Relaxed structures from a DFT study of In on C's site in C (Fd-3m)

They can include metastable forms and reference structures, such as a clean host or a free molecule. Learned potentials proposed many of the starting structures, and made any amorphous part.

A periodic cell (C255In, charge +1, net moment 2 μB), relaxed in DD-r2SCAN (17.3% exact exchange):
256
Lattice="-7.0916 7.0916 7.0916 7.0916 -7.0916 7.0916 7.0916 7.0916 -7.0916" pbc="T T T"
C 6.2 6.204 -6.2
C 7.084 5.323 -5.318
C 5.316 7.091 -5.314
C 6.201 4.433 -4.432
C 4.431 6.205 -4.429
C 3.548 3.546 -3.545
C 7.085 3.547 -3.547
C 5.317 5.318 -3.546
C 3.549 7.096 -3.544
C 2.666 2.661 -2.657
C 9.727 2.661 -2.657
C 4.433 4.431 -2.661
C 7.969 4.436 -2.663
C 2.668 6.215 -2.658
C 6.203 6.205 -2.662
C 4.433 7.979 -2.66
C 3.548 1.773 -1.773
C 7.085 1.771 -1.772
C 5.318 3.538 -1.78
C 8.855 3.548 -1.77
C 1.79 3.554 -1.764
C 3.55 5.321 -1.774
C 7.089 5.314 -1.78
C 1.776 7.097 -1.772
C 5.319 7.09 -1.777
C 3.545 8.865 -1.776
C 10.579 1.76 -1.714
C 2.662 0.889 -0.886
C 6.201 0.886 -0.886
C 4.433 2.658 -0.887
C 7.969 2.656 -0.883
C 2.669 4.438 -0.88
C 6.203 4.417 -0.902
C 0.892 6.218 -0.879
C 4.436 6.201 -0.893
C 2.658 7.981 -0.89
C 9.699 0.881 -0.835
C 0.925 2.669 -0.846
C -0.001 0 0.005
C 3.545 0.005 -0.003
C 7.084 0 0.005
C 10.625 -0.008 0.022
C 1.79 1.775 0.018
C 5.317 1.772 0
C 8.839 1.771 0.025
C 3.55 3.544 0.003
C 7.089 3.539 -0.004
C 0.007 3.557 0.022
C 1.776 5.323 0.005
C 5.323 5.291 -0.027
C -0.001 7.098 0.005
C 3.546 7.091 -0.004
C 1.754 8.866 -0.017
C 6.21 6.153 0.835
C 2.618 9.761 0.847
C 2.651 -0.874 0.88
C 6.2 -0.882 0.886
C 9.743 -0.893 0.899
C 0.886 0.891 0.891
C 4.431 0.889 0.886
C 7.963 0.885 0.901
C 11.519 0.884 0.897
C -0.885 2.663 0.897
C 2.668 2.66 0.897
C 6.203 2.656 0.887
C 9.747 2.656 0.895
C 0.892 4.439 0.899
C 4.436 4.426 0.883
C 7.984 4.419 0.88
C -0.887 6.219 0.901
C 2.662 6.208 0.89
C 0.881 7.982 0.886
C 4.441 7.974 0.872
C 0.873 11.531 0.88
C 5.355 7.025 1.707
C 3.502 8.879 1.733
C 3.533 -1.751 1.765
C 7.09 -1.769 1.774
C 10.636 -1.777 1.779
C 1.767 0.007 1.774
C 5.316 0.004 1.773
C 8.859 0 1.78
C -0.001 1.775 1.777
C 3.549 1.774 1.777
C 7.084 1.771 1.779
C 10.635 1.771 1.779
C -1.773 3.547 1.779
C 1.776 3.546 1.779
C 5.319 3.541 1.772
C 8.868 3.539 1.775
C -0.001 5.323 1.78
C 3.546 5.314 1.773
C 7.103 5.294 1.76
C -1.773 7.098 1.78
C 1.768 7.092 1.773
C -0.005 8.866 1.773
C -1.775 10.633 1.777
C 1.75 10.649 1.765
C 6.414 7.767 2.449
C 9.754 -2.659 2.663
C 2.608 -2.609 2.654
C 6.201 -2.642 2.663
C 0.871 -0.873 2.659
C 4.427 -0.876 2.657
C 7.978 -0.882 2.664
C -0.89 0.889 2.662
C 2.658 0.89 2.66
C 6.202 0.888 2.662
C 9.749 0.886 2.663
C -2.657 2.656 2.663
C 0.886 2.66 2.662
C 4.433 2.658 2.661
C 7.977 2.656 2.661
C -0.887 4.433 2.663
C 2.658 4.428 2.663
C 6.209 4.422 2.655
C -2.657 6.205 2.661
C 0.881 6.204 2.664
C 4.441 6.19 2.656
C -0.89 7.981 2.662
C 2.641 7.982 2.663
C -2.659 9.749 2.661
C 0.875 9.755 2.657
C 3.487 -3.488 3.533
C 5.316 -1.759 3.548
C 8.881 -1.755 3.548
C 1.747 -1.748 3.544
C -0.007 0.006 3.545
C 3.544 0.005 3.545
C 7.091 0.004 3.548
C -1.774 1.772 3.546
C 1.772 1.774 3.546
C 5.318 1.773 3.546
C 8.864 1.772 3.547
C -3.54 3.538 3.546
C -0.005 3.542 3.547
C 3.545 3.543 3.547
C 7.092 3.541 3.545
C -1.774 5.319 3.547
C 1.754 5.301 3.548
C 5.32 5.307 3.544
C 7.156 7.026 3.509
C -3.542 7.09 3.545
C -0.005 7.091 3.548
C -1.774 8.864 3.546
C 1.758 8.866 3.548
C 7.13 -3.503 3.561
C 3.502 7.052 3.56
C 4.43 -2.636 4.435
C 8.016 -2.619 4.443
C 2.655 -0.879 4.429
C 6.207 -0.876 4.437
C 0.886 0.888 4.429
C 4.434 0.889 4.43
C 7.977 0.889 4.433
C -0.889 2.657 4.431
C 2.659 2.658 4.431
C 6.203 2.658 4.431
C 9.751 2.658 4.431
C -2.659 4.431 4.431
C 0.876 4.422 4.434
C 4.43 4.424 4.434
C 7.981 4.426 4.428
C -4.427 6.201 4.428
C -0.89 6.205 4.433
C 2.618 6.166 4.443
C 6.208 6.19 4.422
C -2.659 7.979 4.431
C 0.875 7.975 4.437
C -0.891 9.748 4.43
C 6.4 -4.204 4.661
C 4.203 7.781 4.661
C 3.543 -1.764 5.321
C 7.099 -1.751 5.331
C 1.776 0.001 5.312
C 5.319 0.005 5.32
C 0 1.772 5.315
C 3.552 1.772 5.312
C 7.087 1.774 5.315
C -1.774 3.546 5.316
C 1.769 3.541 5.318
C 5.317 3.543 5.319
C 8.861 3.544 5.314
C -3.546 5.321 5.314
C -0.007 5.315 5.319
C 3.536 5.3 5.328
C 7.091 5.314 5.317
C -5.316 7.091 5.317
C -1.775 7.096 5.315
C 1.75 7.083 5.331
C 7.13 -5.304 5.362
C 5.331 -3.487 5.378
C 5.303 7.052 5.362
C 6.201 -6.202 6.223
C 4.43 -4.43 6.229
C 2.659 -2.66 6.205
C 0.892 -0.893 6.192
C 4.435 -0.878 6.209
C -0.882 0.881 6.196
C 2.674 0.887 6.19
C 6.204 0.89 6.206
C -2.662 2.661 6.198
C 0.889 2.655 6.199
C 4.433 2.658 6.205
C 7.967 2.66 6.196
C -4.439 4.438 6.195
C -0.89 4.433 6.201
C 2.652 4.421 6.211
C 6.201 4.428 6.206
C -2.662 6.215 6.196
C 0.873 6.198 6.213
C 4.421 6.166 6.246
C 6.21 -2.609 6.256
C 5.316 -5.317 7.106
C 3.543 -3.544 7.101
C 1.776 -1.777 7.088
C 5.319 -1.748 7.117
C 0.012 -0.013 7.067
C 3.552 0.001 7.088
C -1.772 1.771 7.081
C 1.799 1.767 7.065
C 5.318 1.774 7.092
C -0.001 3.544 7.088
C 3.546 3.541 7.095
C 7.085 3.546 7.088
C -3.555 3.554 7.074
C -5.324 5.323 7.088
C -1.776 5.337 7.074
C 1.767 5.314 7.097
C 5.316 5.301 7.11
C 0.937 0.88 7.927
C -2.67 4.473 7.939
C 4.435 -2.656 7.987
C 2.672 -0.893 7.972
C 4.434 0.888 7.978
C -0.884 2.649 7.963
C 2.665 2.655 7.974
C 6.202 2.66 7.978
C 0.883 4.428 7.981
C 4.43 4.422 7.988
C 0.064 1.736 8.799
C -1.788 3.589 8.825
C 3.552 -1.777 8.866
C 1.796 -0.013 8.852
C 3.549 1.772 8.864
C 1.776 3.544 8.864
C -2.889 2.888 9.554
C 0.937 -0.938 9.745
C 2.668 0.881 9.746
C 0.9 2.649 9.748
C 2.674 -2.675 9.752
C 1.799 -1.8 10.632
In -1.757 1.756 10.621
C 1.783 1.771 10.636
C 0.9 0.883 11.514
C 0.883 -0.884 13.293

A periodic cell (C255In, net moment 1 μB), relaxed in DD-r2SCAN (17.3% exact exchange):
256
Lattice="-7.0916 7.0916 7.0916 7.0916 -7.0916 7.0916 7.0916 7.0916 -7.0916" pbc="T T T"
C 6.2 6.204 -6.201
C 7.085 5.322 -5.318
C 5.317 7.092 -5.316
C 6.202 4.432 -4.432
C 4.433 6.206 -4.43
C 3.549 3.546 -3.545
C 7.087 3.546 -3.547
C 5.318 5.319 -3.546
C 3.552 7.099 -3.544
C 2.666 2.663 -2.656
C 9.732 2.651 -2.652
C 4.434 4.432 -2.66
C 7.972 4.433 -2.662
C 2.674 6.22 -2.66
C 6.204 6.204 -2.662
C 4.435 7.981 -2.661
C 3.547 1.774 -1.772
C 7.086 1.771 -1.771
C 5.319 3.538 -1.78
C 8.858 3.545 -1.771
C 1.793 3.558 -1.763
C 3.551 5.323 -1.774
C 7.09 5.314 -1.78
C 1.777 7.099 -1.773
C 5.32 7.09 -1.777
C 3.545 8.866 -1.776
C 10.571 1.741 -1.711
C 2.662 0.89 -0.885
C 6.201 0.886 -0.885
C 4.433 2.658 -0.887
C 7.97 2.655 -0.882
C 2.67 4.438 -0.881
C 6.203 4.417 -0.901
C 0.892 6.218 -0.879
C 4.436 6.201 -0.893
C 2.658 7.981 -0.891
C 9.698 0.885 -0.835
C 0.926 2.664 -0.845
C 3.545 0.005 -0.003
C 7.083 0 0.006
C 10.624 -0.009 0.021
C 1.793 1.778 0.021
C 5.317 1.772 0.001
C 8.836 1.768 0.028
C 3.55 3.545 0.004
C 7.089 3.539 -0.004
C 0.008 3.558 0.021
C 1.776 5.323 0.005
C 5.322 5.291 -0.027
C -0.001 7.099 0.006
C 3.546 7.09 -0.005
C 1.753 8.866 -0.018
C 6.206 6.154 0.835
C 2.618 9.756 0.847
C 2.652 -0.876 0.881
C 6.201 -0.881 0.886
C 9.744 -0.892 0.898
C 0.887 0.89 0.89
C 4.431 0.889 0.887
C 7.962 0.887 0.902
C 11.519 0.884 0.895
C -0.885 2.663 0.895
C 2.67 2.659 0.898
C 6.202 2.657 0.887
C 9.746 2.656 0.894
C 0.891 4.438 0.898
C 4.434 4.425 0.883
C 7.982 4.421 0.881
C -0.888 6.22 0.902
C 2.661 6.206 0.89
C 0.88 7.981 0.886
C 4.439 7.972 0.869
C 0.875 11.53 0.881
C 5.349 7.03 1.708
C 3.504 8.872 1.733
C 3.537 -1.754 1.765
C 7.092 -1.768 1.774
C 10.638 -1.776 1.779
C 1.768 0.005 1.773
C 5.316 0.004 1.774
C 8.859 0.001 1.78
C -0.001 1.774 1.776
C 3.55 1.774 1.779
C 7.083 1.772 1.781
C 10.636 1.772 1.777
C -1.773 3.546 1.777
C 1.775 3.545 1.779
C 5.318 3.542 1.773
C 8.867 3.54 1.775
C -0.003 5.323 1.78
C 3.545 5.313 1.774
C 7.1 5.298 1.761
C -1.773 7.099 1.781
C 1.766 7.09 1.774
C -0.005 8.866 1.774
C -1.775 10.632 1.779
C 1.753 10.645 1.765
C 9.757 -2.656 2.663
C 2.618 -2.619 2.654
C 6.211 -2.642 2.668
C 0.875 -0.876 2.659
C 4.43 -0.878 2.658
C 7.981 -0.879 2.664
C -0.889 0.888 2.661
C 2.658 0.889 2.66
C 6.202 0.889 2.663
C 9.75 0.888 2.663
C -2.658 2.657 2.662
C 0.885 2.658 2.662
C 4.433 2.657 2.662
C 7.976 2.658 2.661
C -0.889 4.432 2.663
C 2.654 4.425 2.663
C 6.206 4.424 2.656
C -2.659 6.206 2.661
C 0.878 6.201 2.664
C 4.431 6.19 2.66
C -0.89 7.981 2.663
C 2.64 7.972 2.668
C -2.659 9.749 2.662
C 0.877 9.752 2.658
C 3.505 -3.506 3.539
C 1.753 -1.755 3.545
C 5.32 -1.761 3.548
C -0.005 0.004 3.545
C 3.545 0.004 3.545
C 7.092 0.005 3.548
C -1.774 1.772 3.546
C 1.772 1.772 3.546
C 5.318 1.773 3.547
C 8.864 1.774 3.547
C -3.542 3.54 3.545
C -0.008 3.538 3.548
C 3.544 3.542 3.547
C 7.091 3.543 3.545
C -1.775 5.319 3.547
C 5.316 5.309 3.545
C -3.544 7.092 3.545
C -0.006 7.09 3.548
C -1.774 8.864 3.547
C 1.76 8.862 3.548
C 7.152 -3.481 3.578
C 8.891 -1.746 3.551
C 1.744 5.291 3.551
C 3.48 7.03 3.578
C 4.439 -2.642 4.439
C 8.028 -2.608 4.434
C 2.658 -0.881 4.43
C 6.209 -0.876 4.438
C 0.886 0.886 4.429
C 4.435 0.889 4.43
C 7.978 0.89 4.433
C -0.89 2.656 4.43
C 2.659 2.657 4.431
C 6.203 2.659 4.431
C 9.75 2.659 4.431
C -2.66 4.432 4.431
C 0.87 4.417 4.432
C 4.427 4.424 4.435
C 7.978 4.429 4.429
C -4.43 6.204 4.429
C -0.891 6.204 4.433
C 2.607 6.154 4.434
C 6.198 6.196 4.427
C -2.66 7.98 4.431
C 0.875 7.973 4.438
C -0.89 9.747 4.43
C 6.399 -4.204 4.628
C 4.203 7.783 4.628
C 3.546 -1.768 5.32
C 7.103 -1.749 5.331
C 1.777 0 5.312
C 5.32 0.005 5.32
C 0 1.771 5.314
C 3.552 1.772 5.312
C 7.086 1.775 5.315
C -1.775 3.546 5.316
C 1.768 3.539 5.318
C 5.317 3.543 5.319
C 8.86 3.546 5.314
C -3.547 5.322 5.314
C -0.008 5.314 5.319
C 3.532 5.298 5.328
C 7.088 5.318 5.316
C -1.776 7.096 5.315
C 1.748 7.08 5.331
C 7.138 -5.285 5.367
C 5.349 -3.481 5.381
C 5.284 7.044 5.367
C 6.198 -6.199 6.215
C 4.431 -4.433 6.221
C 2.661 -2.662 6.204
C 0.892 -0.893 6.193
C 4.436 -0.879 6.21
C -0.883 0.881 6.195
C 2.674 0.887 6.19
C 6.204 0.89 6.206
C -2.662 2.661 6.197
C 0.89 2.655 6.198
C 4.433 2.658 6.205
C 7.967 2.66 6.196
C -4.439 4.438 6.195
C -0.89 4.433 6.201
C 2.652 4.421 6.211
C 6.2 4.429 6.207
C -2.662 6.215 6.196
C 0.872 6.198 6.212
C 4.426 6.164 6.246
C 6.206 -2.608 6.257
C 7.088 -7.089 7.093
C 5.316 -5.317 7.101
C 3.545 -3.546 7.097
C 1.776 -1.778 7.088
C 5.322 -1.746 7.119
C 0.011 -0.012 7.068
C 3.551 0.001 7.088
C -1.772 1.771 7.08
C 1.799 1.768 7.065
C 5.318 1.774 7.092
C 0 3.545 7.087
C 3.546 3.54 7.096
C 7.085 3.546 7.088
C -3.555 3.554 7.074
C -5.325 5.324 7.087
C -1.775 5.337 7.074
C 1.767 5.314 7.097
C 5.313 5.298 7.113
C 0.936 0.885 7.927
C -2.666 4.472 7.939
C 4.434 -2.656 7.985
C 2.67 -0.892 7.973
C 4.434 0.888 7.979
C -0.881 2.651 7.961
C 2.665 2.656 7.975
C 6.202 2.659 7.979
C 0.884 4.429 7.981
C 4.432 4.421 7.99
C 0.061 1.741 8.8
C -1.781 3.586 8.825
C 3.55 -1.776 8.866
C 1.793 -0.009 8.853
C 3.549 1.772 8.864
C 1.777 3.545 8.865
C -0.693 0.692 9.523
C -2.883 2.881 9.529
C 0.926 -0.927 9.746
C 2.666 0.884 9.748
C 2.67 -2.671 9.752
C 0.901 2.659 9.752
C 1.793 -1.794 10.633
C 0.046 -0.047 10.604
C 1.781 1.775 10.636
In -1.758 1.757 10.654
C 0.895 0.892 11.518
C 1.773 0.003 12.408
C 0.881 -0.882 13.293

A periodic cell (C255In, charge -1), relaxed in DD-r2SCAN (17.3% exact exchange):
256
Lattice="-7.0916 7.0916 7.0916 7.0916 -7.0916 7.0916 7.0916 7.0916 -7.0916" pbc="T T T"
C 6.201 6.202 -6.199
C 7.084 5.323 -5.318
C 5.316 7.091 -5.315
C 6.202 4.432 -4.431
C 4.432 6.205 -4.43
C 3.548 3.546 -3.544
C 7.087 3.546 -3.547
C 5.318 5.319 -3.545
C 3.551 7.098 -3.544
C 2.666 2.662 -2.656
C 4.433 4.432 -2.66
C 7.971 4.435 -2.662
C 2.672 6.219 -2.66
C 6.203 6.205 -2.661
C 4.434 7.981 -2.661
C 3.548 1.774 -1.772
C 7.087 1.771 -1.772
C 5.319 3.539 -1.779
C 8.86 3.544 -1.774
C 1.792 3.556 -1.762
C 3.551 5.323 -1.773
C 7.09 5.314 -1.779
C 1.776 7.098 -1.773
C 5.319 7.091 -1.776
C 3.544 8.866 -1.776
C 10.582 1.74 -1.718
C 2.664 0.89 -0.883
C 6.202 0.887 -0.886
C 4.433 2.658 -0.886
C 7.971 2.656 -0.883
C 2.669 4.438 -0.881
C 6.203 4.418 -0.9
C 0.891 6.216 -0.881
C 4.435 6.202 -0.892
C 2.655 7.981 -0.892
C 9.704 0.887 -0.84
C 0.932 2.659 -0.84
C -0.003 0.002 0.004
C 3.545 0.006 -0.004
C 7.084 0 0.005
C 10.626 -0.01 0.021
C 1.797 1.778 0.025
C 5.318 1.773 0
C 8.838 1.768 0.025
C 3.551 3.545 0.005
C 7.09 3.539 -0.004
C 0.009 3.556 0.021
C 1.777 5.323 0.005
C 5.323 5.294 -0.025
C -0.002 7.098 0.005
C 3.546 7.093 -0.003
C 1.747 8.87 -0.025
C 6.204 6.159 0.841
C 2.612 9.751 0.841
C 2.653 -0.875 0.881
C 6.201 -0.881 0.884
C 9.744 -0.892 0.898
C 0.888 0.89 0.892
C 4.432 0.889 0.887
C 7.963 0.887 0.901
C 11.52 0.883 0.894
C -0.885 2.662 0.894
C 2.672 2.658 0.901
C 6.203 2.657 0.887
C 9.747 2.656 0.892
C 0.891 4.438 0.898
C 4.435 4.427 0.884
C 7.982 4.421 0.881
C -0.888 6.219 0.901
C 2.661 6.208 0.89
C 0.88 7.981 0.884
C 4.433 7.98 0.875
C 0.874 11.529 0.881
C 5.35 7.037 1.719
C 3.49 8.897 1.719
C 3.535 -1.753 1.763
C 7.089 -1.77 1.775
C 10.637 -1.777 1.78
C 1.767 0.006 1.774
C 5.316 0.003 1.773
C 8.859 0 1.78
C -0.001 1.774 1.777
C 3.551 1.774 1.78
C 7.084 1.771 1.78
C 10.636 1.771 1.777
C -1.773 3.546 1.777
C 1.776 3.545 1.78
C 5.319 3.542 1.773
C 8.868 3.539 1.774
C -0.002 5.323 1.78
C 3.546 5.315 1.775
C 7.101 5.298 1.763
C -1.772 7.098 1.78
C 1.769 7.093 1.775
C -0.004 8.866 1.773
C -1.776 10.631 1.78
C 1.751 10.648 1.763
C 9.755 -2.657 2.663
C 2.612 -2.613 2.66
C 6.202 -2.647 2.662
C 0.871 -0.873 2.661
C 4.428 -0.879 2.657
C 7.98 -0.881 2.663
C -0.89 0.889 2.662
C 2.659 0.889 2.661
C 6.201 0.888 2.662
C 9.75 0.887 2.662
C -2.658 2.657 2.662
C 0.885 2.658 2.662
C 4.434 2.657 2.662
C 7.977 2.657 2.661
C -0.889 4.432 2.662
C 2.655 4.427 2.663
C 6.207 4.425 2.657
C -2.658 6.205 2.661
C 0.88 6.202 2.663
C 4.433 6.193 2.662
C -0.889 7.981 2.662
C 2.646 7.98 2.662
C -2.659 9.748 2.662
C 0.878 9.754 2.657
C 3.49 -3.491 3.513
C 5.318 -1.764 3.546
C 1.747 -1.748 3.541
C -0.008 0.007 3.545
C 3.545 0.003 3.545
C 7.091 0.003 3.548
C -1.774 1.773 3.546
C 1.772 1.773 3.546
C 5.318 1.773 3.546
C 8.863 1.773 3.546
C -3.54 3.539 3.545
C -0.008 3.539 3.548
C 3.544 3.542 3.548
C 7.091 3.542 3.545
C -1.774 5.319 3.546
C 5.318 5.31 3.546
C -3.544 7.091 3.545
C -0.004 7.091 3.548
C -1.774 8.864 3.546
C 1.763 8.864 3.546
In 5.317 8.864 3.546
C 7.145 -3.491 3.579
C 8.888 -1.748 3.551
C 1.747 5.294 3.551
C 3.49 7.037 3.579
C 4.433 -2.647 4.431
C 8.023 -2.613 4.432
C 2.655 -0.881 4.429
C 6.207 -0.879 4.436
C 0.885 0.887 4.43
C 4.434 0.888 4.43
C 7.977 0.889 4.432
C -0.89 2.657 4.431
C 2.659 2.657 4.432
C 6.201 2.657 4.43
C 9.75 2.658 4.43
C -2.66 4.432 4.43
C 0.871 4.418 4.432
C 4.428 4.425 4.436
C 7.98 4.427 4.429
C -4.428 6.202 4.429
C -0.89 6.205 4.432
C 2.612 6.159 4.432
C 6.202 6.193 4.431
C -2.659 7.981 4.43
C 0.878 7.975 4.436
C -0.889 9.748 4.43
C 2.646 9.749 4.431
C 6.409 -4.228 4.637
C 4.226 7.773 4.638
C 3.546 -1.77 5.317
C 7.101 -1.753 5.329
C 1.776 0 5.313
C 5.319 0.003 5.319
C -0.001 1.771 5.316
C 3.551 1.771 5.312
C 7.084 1.774 5.312
C -1.775 3.546 5.316
C 1.767 3.539 5.319
C 5.316 3.542 5.319
C 8.859 3.545 5.313
C -3.546 5.323 5.313
C -0.007 5.314 5.319
C 3.535 5.298 5.329
C 7.089 5.315 5.317
C -5.317 7.093 5.317
C -1.776 7.098 5.312
C 1.751 7.081 5.329
C 7.145 -5.286 5.374
C 5.35 -3.491 5.374
C 5.285 7.037 5.374
C 6.202 -6.203 6.218
C 4.433 -4.434 6.218
C 2.661 -2.663 6.202
C 0.891 -0.892 6.194
C 4.435 -0.881 6.208
C -0.885 0.883 6.198
C 2.672 0.887 6.192
C 6.203 0.889 6.205
C -2.663 2.662 6.198
C 0.888 2.656 6.2
C 4.432 2.657 6.205
C 7.963 2.658 6.192
C -4.439 4.438 6.194
C -0.891 4.435 6.2
C 2.653 4.421 6.211
C 6.201 4.427 6.208
C -2.66 6.219 6.192
C 0.874 6.2 6.211
C 6.204 -2.613 6.252
C 4.431 6.159 6.252
C 5.318 -5.319 7.101
C 3.546 -3.548 7.095
C 1.777 -1.778 7.087
C 5.323 -1.748 7.117
C 0.009 -0.01 7.072
C 3.551 0 7.088
C -1.774 1.773 7.084
C 1.797 1.768 7.067
C 5.318 1.773 7.092
C -0.003 3.544 7.089
C 3.545 3.539 7.096
C 7.084 3.545 7.088
C -3.557 3.556 7.072
C -5.325 5.323 7.087
C -1.779 5.344 7.067
C 1.767 5.314 7.097
C 5.312 5.294 7.117
C 0.932 0.887 7.932
C -2.66 4.478 7.932
C 4.435 -2.657 7.984
C 2.669 -0.892 7.973
C 4.433 0.887 7.979
C -0.89 2.657 7.966
C 2.664 2.656 7.976
C 6.202 2.658 7.979
C 0.882 4.429 7.982
C 4.432 4.418 7.992
C 0.054 1.74 8.81
C -1.807 3.6 8.81
C 3.551 -1.777 8.865
C 1.792 -0.01 8.855
C 3.548 1.771 8.865
C 1.775 3.544 8.867
C -0.683 0.682 9.547
C -2.865 2.864 9.547
C 2.666 0.883 9.748
C 2.672 -2.673 9.752
C 0.932 -0.933 9.752
C 0.898 2.657 9.753
C 1.797 -1.798 10.633
C 0.054 -0.055 10.605
C 1.78 1.773 10.638
C 0.898 0.888 11.522
C 0.882 -0.883 13.294
